Relaxed structures from a DFT study of the reaction NH3(g) → NH2* + H* (dissociative adsorption; NH2 goes to the Ga atom and H to the N atom) at two bonded surface atoms (bare Ga and bare N) on clean GaN(10-10), strained by +3.0% in its plane

They can include metastable forms and reference structures, such as a clean host or a free molecule. Learned potentials proposed many of the starting structures, and made any amorphous part.

A slab (Ga48H19N49), relaxed in r2SCAN+rVV10 with the first 48 atoms held:
116
Lattice="13.0888 0 0 0 10.6586 0 0 0 22.5" pbc="T T F"
H 0 4.79 6
H 3.272 4.79 6
H 6.544 4.79 6
H 9.817 4.79 6
H 0 10.119 6
H 3.272 10.119 6
H 6.544 10.119 6
H 9.817 10.119 6
H 0 2.355 6.526
H 3.272 2.355 6.526
H 6.544 2.355 6.526
H 9.817 2.355 6.526
H 0 7.684 6.526
H 3.272 7.684 6.526
H 6.544 7.684 6.526
H 9.817 7.684 6.526
Ga 0 0 7.474
Ga 3.272 0 7.474
Ga 6.544 0 7.474
Ga 9.817 0 7.474
N 0 2.008 7.474
N 3.272 2.008 7.474
N 6.544 2.008 7.474
N 9.817 2.008 7.474
Ga 0 5.329 7.474
Ga 3.272 5.329 7.474
Ga 6.544 5.329 7.474
Ga 9.817 5.329 7.474
N 0 7.337 7.474
N 3.272 7.337 7.474
N 6.544 7.337 7.474
N 9.817 7.337 7.474
Ga 1.636 2.665 8.372
Ga 4.908 2.665 8.372
Ga 8.181 2.665 8.372
Ga 11.453 2.665 8.372
N 1.636 4.672 8.372
N 4.908 4.672 8.372
N 8.181 4.672 8.372
N 11.453 4.672 8.372
Ga 1.636 7.994 8.372
Ga 4.908 7.994 8.372
Ga 8.181 7.994 8.372
Ga 11.453 7.994 8.372
N 1.636 10.002 8.372
N 4.908 10.002 8.372
N 8.181 10.002 8.372
N 11.453 10.002 8.372
N 1.641 1.979 10.196
N 4.908 1.976 10.194
N 8.176 1.979 10.196
N 11.453 1.976 10.194
Ga 1.641 5.289 10.212
Ga 4.908 5.289 10.211
Ga 8.176 5.289 10.212
Ga 11.453 5.292 10.21
N 1.637 7.305 10.197
N 4.908 7.305 10.195
N 8.18 7.305 10.197
N 11.453 7.307 10.198
Ga 1.636 10.629 10.206
Ga 4.908 10.629 10.203
Ga 8.181 10.629 10.206
Ga 11.453 10.623 10.21
Ga 0.003 2.676 11.028
Ga 9.814 2.676 11.028
Ga 0.001 8.007 11.033
Ga 3.274 8 11.033
Ga 6.543 8 11.033
Ga 9.815 8.007 11.033
Ga 3.287 2.678 11.057
Ga 6.529 2.678 11.057
N 0 4.65 11.072
N 9.816 4.65 11.072
N 3.275 4.653 11.075
N 6.542 4.653 11.075
N 0.002 9.98 11.073
N 3.276 9.974 11.069
N 6.54 9.974 11.069
N 9.815 9.98 11.073
N 3.268 1.958 12.924
N 6.548 1.958 12.924
N 9.822 1.953 12.932
N 13.084 1.953 12.932
N 0.002 7.284 12.938
N 3.28 7.289 12.942
N 6.536 7.289 12.942
N 9.814 7.284 12.938
Ga 0.005 5.285 12.995
Ga 3.299 5.271 13.005
Ga 6.518 5.271 13.005
Ga 9.812 5.285 12.996
Ga 0 10.617 12.996
Ga 3.259 10.629 12.965
Ga 6.557 10.629 12.964
Ga 9.817 10.617 12.996
Ga 1.637 2.809 13.473
Ga 8.179 2.809 13.472
Ga 11.453 2.814 13.488
Ga 1.64 8.14 13.493
Ga 8.177 8.14 13.493
Ga 11.453 8.138 13.494
Ga 4.908 8.155 13.501
Ga 4.908 2.753 13.701
N 1.641 4.618 13.708
N 4.908 4.61 13.749
N 8.175 4.618 13.708
N 11.453 4.623 13.71
N 11.453 9.947 13.713
N 1.64 9.951 13.717
N 4.908 9.979 13.747
N 8.177 9.951 13.717
H 4.908 0.701 15.154
N 4.909 1.697 15.467
H 4.092 1.863 16.045
H 5.731 1.861 16.04

A slab (Ga48H19N49), relaxed in r2SCAN+rVV10 with the first 48 atoms held:
116
Lattice="13.0888 0 0 0 10.6586 0 0 0 22.5" pbc="T T F"
H 0 4.79 6
H 3.272 4.79 6
H 6.544 4.79 6
H 9.817 4.79 6
H 0 10.119 6
H 3.272 10.119 6
H 6.544 10.119 6
H 9.817 10.119 6
H 0 2.355 6.526
H 3.272 2.355 6.526
H 6.544 2.355 6.526
H 9.817 2.355 6.526
H 0 7.684 6.526
H 3.272 7.684 6.526
H 6.544 7.684 6.526
H 9.817 7.684 6.526
Ga 0 0 7.474
Ga 3.272 0 7.474
Ga 6.544 0 7.474
Ga 9.817 0 7.474
N 0 2.008 7.474
N 3.272 2.008 7.474
N 6.544 2.008 7.474
N 9.817 2.008 7.474
Ga 0 5.329 7.474
Ga 3.272 5.329 7.474
Ga 6.544 5.329 7.474
Ga 9.817 5.329 7.474
N 0 7.337 7.474
N 3.272 7.337 7.474
N 6.544 7.337 7.474
N 9.817 7.337 7.474
Ga 1.636 2.665 8.372
Ga 4.908 2.665 8.372
Ga 8.181 2.665 8.372
Ga 11.453 2.665 8.372
N 1.636 4.672 8.372
N 4.908 4.672 8.372
N 8.181 4.672 8.372
N 11.453 4.672 8.372
Ga 1.636 7.994 8.372
Ga 4.908 7.994 8.372
Ga 8.181 7.994 8.372
Ga 11.453 7.994 8.372
N 1.636 10.002 8.372
N 4.908 10.002 8.372
N 8.181 10.002 8.372
N 11.453 10.002 8.372
N 1.641 1.979 10.196
N 4.908 1.976 10.193
N 8.176 1.979 10.196
N 11.453 1.976 10.194
Ga 1.64 5.289 10.212
Ga 4.908 5.289 10.211
Ga 8.176 5.289 10.212
Ga 11.453 5.292 10.21
N 1.636 7.305 10.197
N 4.908 7.305 10.195
N 8.18 7.305 10.197
N 11.453 7.307 10.198
Ga 1.636 10.629 10.206
Ga 4.908 10.629 10.203
Ga 8.181 10.629 10.206
Ga 11.453 10.623 10.209
Ga 0.003 2.676 11.029
Ga 9.814 2.676 11.028
Ga 0.001 8.007 11.033
Ga 3.274 8 11.033
Ga 6.543 7.999 11.033
Ga 9.815 8.007 11.033
Ga 3.287 2.678 11.057
Ga 6.53 2.678 11.057
N 0 4.65 11.072
N 9.816 4.65 11.072
N 3.275 4.653 11.075
N 6.542 4.653 11.075
N 0.002 9.98 11.073
N 3.276 9.974 11.069
N 6.54 9.974 11.069
N 9.814 9.98 11.073
N 3.269 1.958 12.924
N 6.548 1.958 12.924
N 9.822 1.953 12.932
N 13.084 1.953 12.932
N 0.002 7.284 12.938
N 3.28 7.289 12.942
N 6.536 7.289 12.942
N 9.814 7.284 12.938
Ga 0.004 5.285 12.995
Ga 3.299 5.27 13.005
Ga 6.518 5.27 13.005
Ga 9.812 5.285 12.996
Ga 0 10.617 12.995
Ga 3.259 10.629 12.964
Ga 6.557 10.629 12.964
Ga 9.817 10.617 12.996
Ga 1.638 2.809 13.474
Ga 8.18 2.809 13.472
Ga 11.453 2.814 13.488
Ga 1.64 8.14 13.493
Ga 8.177 8.14 13.493
Ga 11.453 8.138 13.494
Ga 4.908 8.155 13.501
Ga 4.908 2.752 13.701
N 1.641 4.618 13.707
N 4.908 4.61 13.749
N 8.175 4.617 13.709
N 11.452 4.623 13.71
N 11.453 9.947 13.713
N 1.639 9.951 13.717
N 4.908 9.979 13.747
N 8.177 9.952 13.716
H 4.903 0.698 15.149
N 4.923 1.693 15.466
H 5.761 1.843 16.018
H 4.122 1.868 16.065
